Relaxed surfaces of NiV4B4 (Immm)

Miller indices refer to the conventional cell with roughly a = 3.0 Å, b = 18.3 Å, c = 2.9 Å. A slab's termination, or an adsorbate's site, needn't be the most stable one. Unless it was free, the lattice is the bulk crystal's, which may come from another functional.

A (010) slab (8 B, 2 Ni and 8 V atoms), relaxed in PBEsol with the first 8 atoms held:
18
Lattice="2.9403 0 0 0 3.026 0 0 0 31.4969" pbc="T T F"
V 1.47 0 12.701
B 0 1.513 13.373
B 1.47 1.513 14.359
V 0 0 15.028
Ni 1.47 1.513 16.469
V 0 0 17.91
B 1.47 1.513 18.579
B 0 1.513 19.565
Ni 0 0 7.337
V 1.47 1.513 8.69
B 0 0 9.414
B 1.47 0 10.374
V 0 1.513 11.045
V 1.47 0 20.228
V 0 1.513 21.895
B 1.47 0 22.57
B 0 0 23.553
V 1.47 1.513 24.171

A (121) slab (20 B, 5 Ni and 20 V atoms), relaxed in PBEsol:
45
Lattice="4.2192 0 0 -0.0606 9.4278 0 0 0 23.7254" pbc="T T F"
B 0.066 6.455 7.328
B 1.161 2.391 7.46
V 2.134 7.018 7.497
V 3.234 2.982 7.626
Ni 0.045 8.45 7.903
V 1.155 4.581 8
B 3.253 5.222 7.978
V 2.205 0.532 8.082
B 0.107 1.156 8.081
B 2.24 5.946 9.352
B 3.324 1.85 9.464
V 0.122 6.585 9.509
V 1.207 2.508 9.638
Ni 2.254 8.025 9.734
V 3.317 4.111 9.981
V 0.19 0.013 10.095
B 1.212 4.759 10.165
B 2.298 0.649 10.263
B 0.179 5.486 11.407
B 1.272 1.366 11.524
V 2.288 6.15 11.566
V 3.375 2.023 11.673
Ni 0.182 7.541 11.863
V 1.269 3.632 12.052
B 3.371 4.288 12.202
V 2.295 8.932 12.16
B 0.245 0.168 12.318
B 2.345 5.005 13.463
B 3.431 0.895 13.561
V 0.234 5.642 13.631
V 1.326 1.544 13.744
Ni 2.329 7.058 13.992
V 3.436 3.147 14.087
V 0.242 8.498 14.217
B 1.319 3.805 14.261
B 2.343 9.136 14.373
B 0.317 4.498 15.644
V 2.438 5.122 15.643
B 1.39 0.432 15.748
V 3.488 1.073 15.726
Ni 0.319 6.632 15.823
V 1.409 2.672 16.099
V 2.448 8.064 16.228
B 3.483 3.263 16.265
B 0.298 8.627 16.398

A (101) slab (20 B, 5 Ni and 20 V atoms), relaxed in PBEsol with the first 18 atoms held:
45
Lattice="4.2192 0 0 -2.1096 9.189 0 0 0 24.0494" pbc="T T F"
B 1.146 3.096 10.443
V 3.255 3.768 10.443
V 1.146 5.421 10.443
B -0.964 6.093 10.443
Ni 0.121 0 11.498
V 2.231 1.441 11.498
B 0.121 2.11 11.498
B 2.231 7.079 11.498
V 0.121 7.748 11.498
B 3.316 3.096 12.552
V 1.206 3.768 12.552
V -0.903 5.421 12.552
B 1.206 6.093 12.552
Ni 2.291 0 13.606
V 0.182 1.441 13.606
B 2.291 2.11 13.606
B 0.182 7.079 13.606
V 2.291 7.748 13.606
B 0.006 2.074 7.311
B 2.115 7.115 7.311
Ni 4.204 0 7.423
V 2.075 1.463 7.357
V -0.035 7.726 7.357
B 3.187 3.142 8.21
B 1.077 6.047 8.21
V 1.082 3.742 8.366
V -1.028 5.447 8.366
Ni 2.211 0 9.372
V 0.064 1.461 9.4
B 2.185 2.126 9.391
B 0.075 7.063 9.391
V 2.174 7.728 9.4
B 1.259 3.094 14.649
V -0.845 3.787 14.638
V 1.265 5.402 14.638
B -0.851 6.095 14.649
Ni 0.272 0 15.55
V 2.382 1.502 15.693
V 0.273 7.687 15.693
B 0.26 2.104 15.834
B 2.37 7.085 15.834
B 3.419 3.157 16.729
V 1.343 3.803 16.679
V -0.767 5.386 16.679
B 1.309 6.032 16.729

A (141) slab (48 B, 12 Ni and 48 V atoms), relaxed in PBEsol:
108
Lattice="4.2192 0 0 -0.2425 20.2212 0 0 0 26.0592" pbc="T T F"
Ni -0.224 20.205 7.569
B 1.041 3.365 7.677
B 3.021 13.443 7.677
V 2.087 1.409 7.938
B -0.016 2.053 8.044
V 3.109 3.899 7.975
V 4.058 11.516 7.979
V 0.873 13.979 7.98
B 1.981 12.155 8.118
B 1.948 17.442 8.336
B -0.054 7.344 8.376
V 1.023 5.391 8.649
V 2.001 7.891 8.617
V 3.009 15.489 8.646
V 3.995 18.012 8.714
B 3.124 6.025 8.775
B 0.883 16.128 8.751
Ni 1.905 19.375 8.94
Ni -0.094 9.186 9.274
B 3.202 2.413 9.537
B 0.971 12.516 9.556
V 2.053 10.591 9.698
V 0.058 0.471 9.774
V 1.087 3.017 9.838
V 3.082 13.125 9.849
B 2.168 1.068 10.053
B -0.057 11.162 10.078
B 2.115 6.448 10.24
B -0.125 16.54 10.253
V 3.188 4.518 10.496
V 0.957 14.628 10.498
V 1.964 17.166 10.496
V 0.007 7.038 10.563
B 1.083 5.111 10.8
B 3.069 15.224 10.803
Ni 2.155 8.424 10.967
Ni -0.169 18.409 11.219
B 1.142 1.504 11.441
B 3.132 11.605 11.436
V 1.978 19.784 11.636
V 3.251 2.113 11.727
V 0.011 9.648 11.717
V 1.023 12.218 11.731
B 0.118 0.153 11.983
B 2.111 10.276 11.96
B 0.057 5.557 12.184
B 2.048 15.671 12.161
V 1.148 3.619 12.425
V 2.159 6.184 12.419
V 3.135 13.727 12.427
V -0.051 16.268 12.485
B 3.258 4.227 12.715
B 1.023 14.329 12.708
Ni 2.097 17.638 12.901
Ni 0.012 7.416 13.158
B 3.314 0.606 13.344
B 1.087 10.726 13.351
V 1.204 1.214 13.634
V 2.16 8.786 13.575
V 3.194 11.327 13.633
V -0.05 18.87 13.64
B 0.061 9.383 13.898
B 2.052 19.497 13.876
B 2.234 4.68 14.076
B -0.001 14.778 14.099
V 3.32 2.72 14.332
V 1.086 12.836 14.328
V 2.099 15.406 14.343
V 0.132 5.27 14.423
B 1.21 3.328 14.618
B 3.197 13.449 14.623
Ni 2.278 6.645 14.84
Ni -0.045 16.63 15.092
B 3.26 9.83 15.256
B 1.027 19.943 15.259
V 2.102 18.016 15.496
V 3.383 0.315 15.563
V 0.145 7.888 15.563
V 1.153 10.426 15.562
B 2.235 8.514 15.806
B -0.005 18.606 15.82
B 0.184 3.765 16.006
B 2.166 13.892 15.982
V 1.265 1.816 16.221
V 3.247 11.929 16.21
V 2.294 4.362 16.285
V 0.057 14.463 16.361
B 3.37 2.42 16.522
B 1.138 12.538 16.503
Ni 2.204 15.868 16.785
Ni 0.205 5.679 17.119
V 2.334 7.042 17.345
B 1.226 8.926 17.309
B 3.205 19.029 17.284
V 3.32 9.565 17.413
V 0.109 17.163 17.443
V 1.087 19.663 17.411
B 0.162 7.612 17.723
B 2.163 17.71 17.683
B 0.129 12.899 17.941
B 2.368 2.78 18.016
V 3.462 0.934 18.085
V 0.265 3.424 18.121
V 1.236 11.075 18.079
V 2.271 13.538 18.08
B 1.311 1.468 18.382
B 3.308 11.611 18.382
Ni 2.334 4.849 18.491
